Relaxed structures from a DFT study of interstitial H in amorphous In-Ga-Zn oxide (In:Ga:Zn = 10:1:1)

They can include metastable forms and reference structures, such as a clean host or a free molecule. Learned potentials proposed many of the starting structures, and made any amorphous part.

A periodic cell (Ga6HIn60O105Zn6, charge +1), relaxed in HSE06:
178
Lattice="13.3499 0 0 0 13.3499 0 0 0 13.3499" pbc="T T T"
O 3.647 3.484 0.12
O 7.433 3.618 0.095
O 11.955 11.388 0.121
H 8.741 11.477 0.158
O 9.522 6.01 0.36
In 7.705 1.492 0.593
Zn 0.734 0.581 0.736
O 0.42 4.099 0.689
In 10.781 12.994 0.744
O 6.389 9.867 0.782
In 4.098 1.453 0.918
In 2.272 4.985 0.961
O 0.773 9.128 1.015
O 4.087 12.6 1.079
In 12.262 2.766 1.188
O 1.523 12.232 1.29
O 5.684 5.383 1.429
Zn 0.084 10.97 1.372
In 12.81 7.459 1.469
O 9.503 11.351 1.464
O 4.298 7.959 1.655
In 10.371 9.581 1.678
In 5.845 11.706 1.671
O 7.308 13.194 1.879
Ga 9.575 6.365 2.13
O 5.492 2.388 2.213
O 1.279 6.692 2.203
In 2.428 8.607 2.198
O 8.975 8.15 2.28
O 13.3 1.352 2.439
In 6.989 4.165 2.384
In 7.006 8.895 2.521
O 10.231 0.41 2.63
O 8.039 2.364 2.618
O 10.98 3.412 2.625
O 11.389 6.289 2.612
O 2.918 1.524 2.696
O 3.188 4.885 2.874
O 11.918 8.922 2.901
O 12.439 11.781 2.942
In 4.762 6.375 3.049
In 2.926 12.488 3.018
In 8.766 12.169 3.215
O 8.535 5.386 3.262
O 2.886 10.301 3.383
O 7.002 10.78 3.373
In 6.47 1.007 3.526
O 5.036 12.671 3.538
In 12.021 0.274 3.744
In 4.11 3.115 3.651
O 0.604 3.934 3.723
O 6.387 7.428 3.756
In 9.684 2.382 3.865
In 1.314 1.987 4.005
In 12.04 4.615 3.961
O 5.654 4.573 4.114
In 1.669 5.774 4.129
O 3.103 7.599 4.096
Zn 11.605 7.442 4.29
In 11.91 10.482 4.426
O 9.888 10.871 4.475
O 7.72 13.111 4.798
In 8.041 6.72 4.903
Ga 3.401 9.255 4.865
O 2.223 13.289 4.879
O 13.024 6.212 4.987
O 5.389 1.922 5.055
O 10.581 0.948 5.178
In 6.001 11.7 5.159
O 13.188 1.197 5.303
O 2.845 2.657 5.337
O 10.9 3.668 5.423
O 8.207 2.705 5.466
O 10.107 6.742 5.469
O 7.954 8.659 5.657
O 4.888 9.96 5.689
In 6.337 3.601 5.85
O 11.974 8.792 5.766
O 13.179 11.247 5.848
Zn 3.894 0.923 5.969
O 2.137 5.414 6.102
O 2.379 9.664 6.344
In 9.063 10.381 6.315
In 8.971 0.483 6.412
O 7.423 5.367 6.432
In 0.78 12.964 6.394
O 4.671 12.597 6.523
In 11.846 2.105 6.744
In 9.293 3.99 6.705
Ga 10.776 7.755 6.844
In 0.38 9.439 6.771
In 6.326 8.897 6.88
O 7.094 10.927 6.941
In 0.269 5.707 7.002
In 2.928 3.759 7.089
O 4.737 7.55 7.058
O 9.943 12.064 7.285
O 5.001 4.168 7.421
In 3.584 11.06 7.39
O 13.043 3.705 7.516
O 9.903 2.086 7.666
O 1.015 7.6 7.702
O 9.906 9.073 7.736
O 7.514 0.437 7.811
O 12.703 0.427 7.893
O 3.763 1.82 7.945
In 5.838 6.029 7.944
O 11.882 6.765 7.956
O 1.929 12.305 8.071
In 2.991 7.791 8.36
O 9.417 4.937 8.463
O 13.004 9.944 8.619
O 7.148 8.114 8.681
In 6.668 12.155 8.672
O 2.069 4.636 8.76
O 7.191 3.01 8.925
In 11.221 12.113 8.883
O 2.89 9.772 9.112
O 4.66 11.83 9.137
In 5.167 2.845 9.233
In 3.216 0.184 9.266
In 8.55 1.464 9.345
In 0.408 3.587 9.505
In 10.812 5.86 9.579
O 4.278 6.692 9.56
In 13.042 7.993 9.555
In 8.949 9.221 9.556
Ga 13.338 0.691 9.668
O 6.743 5.459 9.717
Ga 8.214 4.388 9.776
In 1.067 10.947 9.837
O 1.636 1.501 9.891
O 7.672 10.843 9.971
O 10.127 0.236 10.16
O 12.872 12.358 10.207
O 12.399 2.142 10.264
O 12.559 5.172 10.285
O 10.384 10.74 10.336
O 1.505 7.247 10.356
O 10.952 7.836 10.384
O 7.231 0.144 10.466
In 6.425 7.335 10.533
O 4.467 1.189 10.614
In 2.855 5.552 10.621
O 9.113 2.991 10.835
In 4.005 10.485 10.85
O 4.326 3.902 10.876
Zn 8.896 12.24 10.904
O 9.254 5.631 11.049
O 2.482 11.973 11.048
O 0.137 9.498 11.197
O 5.429 9.004 11.313
O 1.444 4.05 11.373
O 8.175 8.467 11.414
Ga 5.752 0.144 11.545
In 10.88 1.747 11.598
In 2.819 2.474 11.613
In 11.668 10.194 11.842
O 5.355 11.747 11.961
In 6.934 10.245 12.051
In 9.775 7.397 12.175
In 12.998 4.874 12.276
O 5.769 6.427 12.267
In 1.361 8.127 12.306
O 3.043 9.333 12.475
In 9.248 4.234 12.64
O 8.329 11.63 12.621
O 11.254 3.616 12.77
O 2.805 6.369 12.766
In 5.434 4.496 12.884
O 13.08 6.848 12.88
O 2.374 1.01 13.013
O 5.859 1.212 13.021
In 4.481 7.872 12.973
Zn 2.722 12.306 12.991
O 9.518 1.005 13.069
O 10.93 8.749 13.236
O 12.267 1.015 13.298

A periodic cell (Ga6HIn60O105Zn6, charge +1), relaxed in r2SCAN:
178
Lattice="13.3499 0 0 0 13.3499 0 0 0 13.3499" pbc="T T T"
O 7.325 3.642 0.148
O 10.993 8.437 0.08
O 3.583 3.514 0.161
In 10.346 12.829 0.292
O 9.415 5.857 0.433
O 11.618 11.062 0.412
Zn 0.567 0.498 0.59
In 7.566 1.521 0.639
O 0.305 4.104 0.728
O 6.21 9.783 0.681
In 4.004 1.485 0.943
In 12.127 2.659 1.003
In 2.198 5.004 0.989
O 0.739 9.154 0.978
O 3.957 12.599 1.077
O 1.377 12.191 1.214
In 12.749 7.481 1.36
O 5.708 5.456 1.464
Zn 13.31 10.941 1.523
O 4.162 7.926 1.667
O 8.674 10.497 1.671
In 5.669 11.654 1.697
In 10.397 9.546 1.761
O 7.189 13.138 1.827
O 5.443 2.407 2.245
Ga 9.608 6.174 2.199
O 1.197 6.687 2.205
In 2.336 8.611 2.216
O 13.202 1.331 2.274
O 10.194 13.122 2.32
In 6.923 4.142 2.404
In 7.243 9.028 2.413
O 10.959 3.355 2.548
O 11.437 6.241 2.605
O 2.889 1.528 2.723
O 7.986 2.314 2.702
O 9.088 7.896 2.674
O 3.204 4.932 2.891
O 11.981 8.957 2.964
In 2.798 12.497 2.988
In 4.76 6.443 3.057
In 8.595 12.014 3.134
O 2.902 10.342 3.313
O 12.813 11.77 3.296
O 8.618 5.159 3.404
O 6.689 10.767 3.432
In 11.838 0.263 3.505
In 6.408 0.981 3.547
O 6.384 7.58 3.621
O 4.904 12.762 3.569
In 4.086 3.155 3.719
O 0.733 3.909 3.726
In 12.181 4.566 3.765
In 1.255 1.905 3.949
In 9.559 2.742 3.965
In 1.705 5.827 4.144
O 3.031 7.665 4.142
O 5.653 4.628 4.165
Zn 11.658 7.428 4.253
O 9.839 10.838 4.454
In 11.868 10.528 4.578
In 8.003 6.902 4.716
Ga 3.324 9.348 4.849
O 7.672 13.053 4.785
O 2.111 13.259 4.85
O 10.388 1.033 4.878
O 13.029 6.199 4.948
O 13.026 1.151 5.094
O 5.442 1.992 5.12
In 5.88 11.746 5.186
O 2.807 2.599 5.363
O 11.002 3.81 5.376
O 10.038 6.676 5.604
O 8.364 2.988 5.72
O 7.927 8.715 5.715
O 11.981 8.733 5.758
O 4.76 10.006 5.803
In 6.408 3.679 5.933
Zn 3.91 1.002 6.019
O 2.167 5.458 6.119
O 2.175 9.951 6.164
In 9.037 0.432 6.334
In 8.97 10.436 6.309
In 0.702 12.941 6.332
In 9.393 4.724 6.423
O 7.374 5.624 6.387
O 12.751 11.289 6.394
In 11.974 2.267 6.566
O 4.613 12.678 6.578
In 0.366 9.366 6.83
Ga 10.771 7.809 6.886
In 6.274 8.938 6.931
In 0.258 5.761 6.962
O 7.011 10.964 6.973
In 2.912 3.781 7.086
O 4.683 7.608 7.127
O 9.96 12.033 7.263
O 4.989 4.227 7.434
In 3.529 11.087 7.411
O 13.154 3.785 7.476
O 7.564 0.446 7.728
O 12.94 0.74 7.709
O 10.202 1.768 7.713
O 1.04 7.582 7.744
O 10.019 9.22 7.755
O 3.741 1.866 7.967
In 5.821 6.079 7.973
O 11.844 6.772 7.964
O 1.883 12.301 8.082
H 10.624 1.207 8.395
O 9.543 4.773 8.44
In 2.997 7.767 8.523
In 11.522 11.391 8.471
O 7.214 8.193 8.714
O 12.986 9.784 8.716
In 6.656 12.21 8.691
O 7.128 3.065 8.823
O 2.206 4.655 8.839
O 2.886 9.8 9.108
O 4.647 11.873 9.175
In 3.136 0.22 9.255
In 5.118 2.895 9.26
In 8.38 1.47 9.367
Ga 13.26 0.718 9.527
In 0.495 3.595 9.481
In 10.827 5.815 9.616
In 8.973 9.207 9.591
Ga 8.212 4.386 9.7
O 6.833 5.553 9.707
O 4.394 6.726 9.66
In 13.084 7.82 9.711
O 1.566 1.524 9.921
In 1.087 10.924 9.902
O 12.842 12.328 9.905
O 7.801 10.942 9.973
O 10.071 0.39 10.091
O 12.345 2.218 10.112
O 12.717 5.363 10.206
O 10.548 10.612 10.277
O 7.032 0.233 10.38
O 1.682 7.322 10.356
O 10.979 7.804 10.494
O 4.349 1.236 10.643
In 6.43 7.423 10.567
In 2.937 5.568 10.734
Zn 9.228 12.151 10.68
O 9.011 3.007 10.772
In 4.119 10.577 10.873
O 4.39 3.947 10.965
O 9.286 5.574 11.068
O 2.496 11.995 11.069
O 5.637 9.212 11.301
O 0.17 9.483 11.289
O 1.441 4.052 11.392
In 10.845 1.783 11.475
O 8.268 8.55 11.514
Ga 5.663 0.224 11.564
In 2.787 2.469 11.652
In 11.606 9.933 11.954
O 5.481 11.824 12.079
In 13.024 4.893 12.249
In 7.213 10.493 12.151
O 5.827 6.578 12.349
In 9.71 7.271 12.257
In 1.536 8.15 12.364
O 3.164 9.443 12.491
O 8.923 11.736 12.527
O 11.265 3.643 12.622
In 9.172 4.086 12.651
O 2.821 6.351 12.794
O 13.193 6.869 12.783
In 5.367 4.621 12.922
O 2.267 1.006 13.034
O 5.735 1.296 13.031
Zn 2.622 12.276 12.997
O 12.09 0.831 13.104
O 9.444 1.413 13.139
In 4.792 8.228 13.112

A periodic cell (Ga6HIn60O105Zn6, charge +1), relaxed in HSE06:
178
Lattice="13.3499 0 0 0 13.3499 0 0 0 13.3499" pbc="T T T"
O 10.991 8.451 0.049
O 7.336 3.648 0.136
O 3.592 3.506 0.158
In 10.334 12.823 0.3
O 9.43 5.878 0.41
O 11.62 11.066 0.388
Zn 0.57 0.505 0.61
In 7.573 1.537 0.652
O 0.309 4.081 0.723
O 6.229 9.813 0.688
In 4.012 1.489 0.957
In 12.12 2.659 1.02
In 2.193 4.982 0.988
O 0.746 9.133 0.989
O 3.969 12.595 1.092
O 1.379 12.189 1.216
In 12.757 7.471 1.374
O 5.706 5.439 1.452
Zn 13.31 10.937 1.522
O 4.131 7.905 1.63
In 10.407 9.548 1.724
O 8.707 10.528 1.717
In 5.692 11.682 1.717
O 7.202 13.158 1.85
Ga 9.604 6.201 2.178
O 1.191 6.678 2.224
In 2.331 8.592 2.228
O 13.196 1.334 2.283
O 5.449 2.406 2.258
O 10.199 13.124 2.317
In 6.923 4.148 2.402
In 7.271 9.06 2.416
O 10.967 3.331 2.58
O 11.434 6.229 2.604
O 9.1 7.926 2.627
O 2.894 1.561 2.726
O 7.987 2.337 2.71
O 3.199 4.93 2.88
In 4.761 6.449 3.021
O 11.961 8.952 2.956
In 2.806 12.477 2.981
In 8.614 12.038 3.163
O 2.895 10.324 3.313
O 12.745 11.754 3.282
O 8.59 5.212 3.374
O 6.69 10.781 3.432
In 11.836 0.267 3.505
In 6.415 0.988 3.555
O 6.397 7.58 3.561
O 4.909 12.77 3.572
In 4.081 3.154 3.712
O 0.724 3.891 3.758
In 12.177 4.553 3.78
In 1.256 1.885 3.959
In 9.561 2.719 3.984
O 5.634 4.646 4.139
In 1.705 5.805 4.139
O 3.045 7.657 4.136
Zn 11.659 7.423 4.247
O 9.828 10.861 4.506
In 11.844 10.523 4.585
In 7.975 6.907 4.707
Ga 3.326 9.341 4.85
O 7.662 13.055 4.801
O 1.993 13.231 4.756
O 10.338 0.989 4.853
O 13.028 6.19 4.947
O 12.989 1.177 5.095
O 5.479 2.031 5.114
In 5.88 11.745 5.179
O 2.835 2.581 5.381
O 11 3.804 5.387
O 10.024 6.687 5.605
O 8.354 3.07 5.691
O 7.888 8.713 5.705
O 11.986 8.732 5.763
O 4.757 10.012 5.804
In 6.407 3.741 5.895
Zn 4.024 1.07 6.094
O 2.154 5.438 6.111
O 2.185 9.938 6.171
In 8.953 10.404 6.325
In 0.692 12.946 6.32
In 9.075 0.367 6.36
In 9.393 4.749 6.415
O 7.355 5.66 6.382
O 12.764 11.28 6.384
O 4.594 12.675 6.54
In 11.999 2.292 6.589
In 0.376 9.363 6.819
Ga 10.785 7.796 6.888
In 6.258 8.947 6.937
In 0.261 5.766 6.952
O 7.007 10.967 6.978
In 2.927 3.787 7.083
O 4.676 7.623 7.155
O 9.975 11.977 7.284
O 5.002 4.229 7.427
In 3.523 11.101 7.399
O 13.137 3.817 7.502
O 13.009 0.783 7.698
O 10.234 1.742 7.684
O 1.052 7.582 7.729
O 7.618 0.431 7.757
O 9.986 9.176 7.759
O 3.773 1.871 7.998
In 5.795 6.084 7.975
O 11.858 6.766 7.966
O 1.901 12.319 8.064
H 10.615 1.214 8.407
O 9.538 4.794 8.427
In 2.988 7.782 8.539
In 11.533 11.344 8.474
O 7.176 8.24 8.727
O 13.005 9.773 8.705
In 6.663 12.214 8.699
O 2.22 4.594 8.85
O 7.114 3.063 8.892
O 2.886 9.81 9.105
O 4.65 11.876 9.152
In 3.142 0.22 9.265
In 5.111 2.911 9.283
In 8.364 1.473 9.409
Ga 13.277 0.705 9.516
In 0.489 3.578 9.49
In 10.842 5.795 9.611
In 8.935 9.222 9.581
Ga 8.215 4.404 9.696
O 6.851 5.593 9.68
O 4.365 6.713 9.657
In 13.078 7.827 9.702
O 1.577 1.501 9.935
In 1.097 10.915 9.905
O 12.855 12.311 9.86
O 7.81 10.963 9.974
O 10.057 0.411 10.11
O 12.357 2.186 10.127
O 12.698 5.302 10.228
O 1.652 7.302 10.345
O 10.558 10.584 10.272
O 7.002 0.24 10.375
O 11.024 7.765 10.49
In 6.412 7.431 10.566
O 4.336 1.241 10.663
In 2.917 5.55 10.728
Zn 9.257 12.143 10.688
O 9.033 3.027 10.77
In 4.122 10.579 10.86
O 4.392 3.956 10.974
O 9.293 5.582 11.054
O 2.5 11.977 11.069
O 5.651 9.231 11.3
O 0.175 9.48 11.283
O 1.435 4.026 11.389
In 10.85 1.786 11.492
O 8.275 8.541 11.489
Ga 5.654 0.231 11.574
In 2.785 2.465 11.664
In 11.622 9.932 11.95
In 7.21 10.512 12.137
O 5.474 11.825 12.054
In 9.726 7.278 12.228
In 13.028 4.881 12.26
O 5.781 6.598 12.338
In 1.529 8.118 12.359
O 3.164 9.396 12.439
O 8.93 11.71 12.528
O 11.255 3.637 12.646
In 9.173 4.111 12.638
O 2.758 6.302 12.777
O 13.186 6.851 12.809
In 5.356 4.636 12.919
O 2.281 1.008 13.049
Zn 2.627 12.294 13.002
O 12.077 0.842 13.123
O 5.746 1.271 13.058
O 9.422 1.372 13.124
In 4.814 8.275 13.114

A periodic cell (Ga6HIn60O105Zn6, charge +1), relaxed in r2SCAN:
178
Lattice="13.3499 0 0 0 13.3499 0 0 0 13.3499" pbc="T T T"
O 11.027 8.463 0.043
O 3.627 3.521 0.113
O 7.299 3.666 0.139
In 10.358 12.839 0.304
O 9.384 5.841 0.445
O 11.634 11.081 0.409
Zn 0.575 0.491 0.587
In 7.56 1.486 0.617
O 0.401 4.058 0.678
O 6.211 9.752 0.721
In 4.008 1.476 0.915
In 2.24 5.042 0.949
H 6.155 6.148 0.904
O 0.754 9.156 0.98
In 12.192 2.683 1.05
O 3.979 12.605 1.063
O 1.392 12.192 1.213
O 5.69 5.477 1.444
In 12.751 7.486 1.376
Zn 13.318 10.938 1.532
O 4.182 7.873 1.696
In 10.4 9.559 1.722
O 8.67 10.517 1.701
In 5.662 11.618 1.735
O 7.162 13.123 1.83
O 5.437 2.44 2.218
Ga 9.625 6.175 2.206
O 1.22 6.699 2.196
In 2.35 8.608 2.214
O 13.214 1.301 2.304
O 10.197 13.117 2.328
In 6.942 4.105 2.412
In 7.292 9.009 2.484
O 7.989 2.273 2.627
O 10.982 3.357 2.563
O 11.456 6.216 2.591
O 9.138 7.92 2.552
O 2.857 1.54 2.692
O 3.212 4.953 2.864
O 11.978 8.958 2.946
In 2.792 12.515 2.979
In 4.723 6.488 3.211
In 8.596 12.021 3.157
O 2.924 10.348 3.292
O 12.819 11.754 3.306
O 8.603 5.128 3.352
In 11.844 0.239 3.533
In 6.395 0.982 3.543
O 6.666 10.736 3.466
O 6.512 7.425 3.585
O 4.89 12.752 3.572
In 4.026 3.141 3.674
O 0.655 3.913 3.684
In 9.56 2.688 3.906
In 12.095 4.579 3.89
In 1.211 1.924 3.965
O 5.619 4.636 4.099
In 1.646 5.795 4.114
Zn 11.608 7.443 4.246
O 3.041 7.675 4.168
O 9.816 10.826 4.481
In 11.848 10.514 4.582
O 7.629 13.042 4.78
O 2.098 13.295 4.846
O 10.359 0.973 4.85
In 8.068 6.761 4.852
Ga 3.3 9.38 4.854
O 13.017 6.205 4.973
O 5.338 1.989 5.061
O 13.004 1.165 5.164
In 5.869 11.733 5.208
O 2.757 2.634 5.349
O 10.885 3.739 5.404
O 8.134 2.784 5.493
O 10.109 6.753 5.462
O 7.878 8.666 5.708
O 12.007 8.751 5.772
O 4.748 9.978 5.83
In 6.286 3.678 5.881
Zn 3.826 0.976 5.956
O 2.167 5.449 6.077
O 2.144 10.021 6.136
In 8.985 0.468 6.32
In 8.968 10.392 6.336
In 0.682 12.945 6.336
O 7.409 5.445 6.448
O 12.721 11.325 6.381
O 4.566 12.676 6.553
In 11.875 2.182 6.682
In 9.256 4.049 6.733
Ga 10.772 7.754 6.846
In 0.348 9.413 6.841
In 0.287 5.765 6.987
In 6.266 8.906 6.963
O 7.001 10.93 6.999
In 2.915 3.795 7.09
O 4.714 7.53 7.156
O 9.905 12.047 7.288
In 3.528 11.081 7.416
O 13.117 3.753 7.465
O 4.986 4.246 7.468
O 9.927 2.111 7.558
O 7.523 0.448 7.729
O 1.069 7.625 7.726
O 9.956 9.119 7.739
O 12.778 0.578 7.782
O 3.752 1.879 7.931
O 11.886 6.793 7.974
In 5.92 6.062 8.063
O 1.878 12.316 8.08
O 9.399 5.02 8.484
In 3.021 7.756 8.527
In 11.537 11.613 8.505
O 7.193 8.057 8.743
O 12.982 9.873 8.72
In 6.709 12.196 8.721
O 7.23 3.078 8.785
O 2.131 4.752 8.775
O 2.913 9.8 9.108
In 3.171 0.221 9.213
In 5.21 2.838 9.2
O 4.68 11.875 9.162
In 8.567 1.47 9.264
In 0.478 3.622 9.462
Ga 13.257 0.728 9.575
In 10.837 5.855 9.62
In 9.019 9.173 9.607
O 4.403 6.746 9.731
In 13.076 7.894 9.668
Ga 8.223 4.398 9.801
O 1.591 1.533 9.867
O 6.743 5.442 9.908
In 1.103 10.942 9.915
O 7.791 10.877 9.998
O 12.878 12.353 10.037
O 10.146 0.341 10.125
O 12.388 2.242 10.168
O 12.701 5.346 10.223
O 10.547 10.648 10.246
O 1.654 7.34 10.349
O 7.163 0.246 10.388
O 10.963 7.836 10.482
O 4.413 1.217 10.589
In 2.906 5.578 10.704
In 6.455 7.389 10.66
Zn 9.179 12.163 10.701
O 9.054 2.997 10.792
O 4.369 3.909 10.873
In 4.147 10.582 10.863
O 9.323 5.567 11.114
O 2.534 12 11.062
O 5.625 9.174 11.347
O 0.165 9.496 11.287
O 1.472 4.056 11.356
Ga 5.74 0.22 11.519
In 10.872 1.768 11.497
O 8.269 8.52 11.533
In 2.789 2.441 11.594
In 11.6 9.992 11.927
O 5.53 11.824 12.045
In 13.038 4.875 12.247
In 7.228 10.46 12.192
In 9.738 7.265 12.287
In 1.513 8.166 12.354
O 5.898 6.542 12.508
O 3.143 9.477 12.503
O 8.941 11.709 12.552
O 11.297 3.631 12.667
In 9.21 4.057 12.687
In 5.392 4.478 12.728
O 2.862 6.393 12.765
O 13.22 6.842 12.815
O 2.279 1.006 13.007
O 5.742 1.325 12.979
Zn 2.639 12.259 12.993
O 12.103 0.842 13.138
In 4.741 8.245 13.122
O 9.445 1.427 13.15

A periodic cell (Ga6HIn60O105Zn6, charge +1), relaxed in HSE06:
178
Lattice="13.3499 0 0 0 13.3499 0 0 0 13.3499" pbc="T T T"
O 11.017 8.469 0.021
O 3.631 3.512 0.117
O 7.295 3.675 0.124
In 10.346 12.833 0.306
O 9.395 5.856 0.417
O 11.636 11.081 0.388
Zn 0.578 0.501 0.606
In 7.562 1.501 0.628
O 0.388 4.049 0.679
O 6.229 9.782 0.728
In 4.015 1.476 0.928
H 6.156 6.152 0.885
In 2.228 5.019 0.952
O 0.764 9.14 0.997
In 12.174 2.682 1.052
O 3.99 12.597 1.087
O 1.393 12.196 1.231
O 5.705 5.484 1.434
In 12.761 7.482 1.393
Zn 13.319 10.935 1.538
O 4.164 7.863 1.671
In 10.402 9.562 1.691
O 8.696 10.544 1.751
In 5.687 11.647 1.757
O 7.174 13.145 1.856
O 5.441 2.442 2.228
Ga 9.613 6.199 2.18
O 1.217 6.697 2.221
In 2.351 8.593 2.228
O 13.209 1.315 2.302
O 10.209 13.114 2.321
In 6.942 4.115 2.412
O 9.131 7.944 2.489
In 7.307 9.037 2.492
O 7.987 2.297 2.631
O 10.982 3.343 2.576
O 11.444 6.217 2.583
O 2.863 1.559 2.696
O 3.21 4.952 2.857
O 11.955 8.961 2.939
In 2.805 12.502 2.987
In 4.731 6.499 3.187
In 8.618 12.047 3.183
O 8.576 5.179 3.325
O 2.914 10.333 3.304
O 12.777 11.743 3.31
In 11.849 0.243 3.52
O 6.666 10.749 3.472
In 6.402 0.993 3.555
O 6.514 7.449 3.573
O 4.899 12.764 3.584
In 4.027 3.144 3.668
O 0.646 3.904 3.707
In 9.562 2.669 3.911
In 12.091 4.579 3.875
In 1.214 1.917 3.964
O 5.609 4.654 4.078
In 1.647 5.774 4.114
Zn 11.599 7.446 4.24
O 3.071 7.667 4.164
O 9.815 10.849 4.526
In 11.835 10.516 4.597
O 10.328 0.943 4.817
O 7.633 13.052 4.793
O 2.055 13.286 4.812
In 8.049 6.768 4.858
Ga 3.32 9.37 4.857
O 13.01 6.199 4.96
O 12.981 1.175 5.137
O 5.359 2.023 5.055
In 5.879 11.739 5.21
O 2.771 2.629 5.352
O 10.888 3.739 5.393
O 8.133 2.855 5.471
O 10.093 6.805 5.453
O 7.862 8.662 5.729
O 12.025 8.759 5.778
O 4.758 9.988 5.834
In 6.288 3.723 5.856
Zn 3.875 1.005 5.979
O 2.142 5.426 6.075
O 2.172 9.984 6.156
In 9.046 0.415 6.343
In 8.951 10.377 6.347
In 0.681 12.956 6.329
O 12.751 11.315 6.391
O 7.381 5.479 6.452
O 4.564 12.672 6.534
In 11.908 2.22 6.674
In 9.273 4.017 6.737
Ga 10.78 7.767 6.847
In 0.374 9.394 6.831
In 0.271 5.771 6.966
In 6.258 8.918 6.975
O 7.002 10.935 7.009
In 2.92 3.793 7.086
O 4.71 7.555 7.191
O 9.947 12.001 7.293
In 3.53 11.091 7.41
O 9.952 2.088 7.531
O 13.077 3.806 7.492
O 4.987 4.241 7.456
O 7.59 0.416 7.739
O 12.913 0.709 7.741
O 1.079 7.605 7.722
O 9.959 9.125 7.754
O 3.767 1.878 7.946
O 11.883 6.794 7.972
In 5.888 6.06 8.051
O 1.9 12.319 8.068
O 9.413 4.99 8.473
In 3.011 7.768 8.549
In 11.535 11.459 8.494
O 13.007 9.828 8.712
In 6.702 12.207 8.728
O 7.211 3.068 8.822
O 2.147 4.675 8.795
O 7.175 8.114 8.762
O 2.913 9.804 9.111
In 3.167 0.227 9.214
In 5.195 2.843 9.214
O 4.676 11.876 9.151
In 8.556 1.472 9.283
In 0.46 3.607 9.469
Ga 13.261 0.718 9.551
In 10.841 5.84 9.609
In 8.972 9.184 9.599
O 4.374 6.73 9.73
In 13.072 7.876 9.67
Ga 8.216 4.406 9.788
O 1.595 1.501 9.899
O 6.758 5.485 9.862
In 1.109 10.931 9.913
O 12.873 12.325 9.93
O 7.802 10.906 9.998
O 10.114 0.369 10.167
O 12.395 2.211 10.185
O 12.677 5.303 10.241
O 1.63 7.313 10.345
O 10.553 10.603 10.262
O 7.111 0.273 10.36
O 11 7.798 10.483
O 4.388 1.222 10.604
In 2.89 5.551 10.701
In 6.43 7.396 10.652
Zn 9.215 12.149 10.712
O 9.051 3.015 10.792
O 4.378 3.909 10.886
In 4.143 10.583 10.858
O 9.318 5.577 11.091
O 2.523 11.97 11.078
O 5.636 9.191 11.348
O 0.175 9.489 11.284
O 1.458 4.033 11.358
Ga 5.723 0.229 11.522
In 10.868 1.778 11.513
O 8.269 8.517 11.514
In 2.777 2.432 11.601
In 11.621 9.968 11.933
O 5.522 11.825 12.02
In 7.221 10.481 12.177
In 13.037 4.872 12.257
In 9.741 7.271 12.258
In 1.514 8.132 12.352
O 5.863 6.554 12.496
O 3.15 9.422 12.467
O 8.935 11.695 12.558
O 11.279 3.632 12.679
In 9.198 4.084 12.665
In 5.373 4.489 12.739
O 2.804 6.336 12.755
O 13.213 6.832 12.84
O 2.293 1.008 13.025
O 5.749 1.296 13.005
Zn 2.641 12.275 13.008
O 9.427 1.396 13.147
In 4.773 8.288 13.134
O 12.09 0.85 13.151
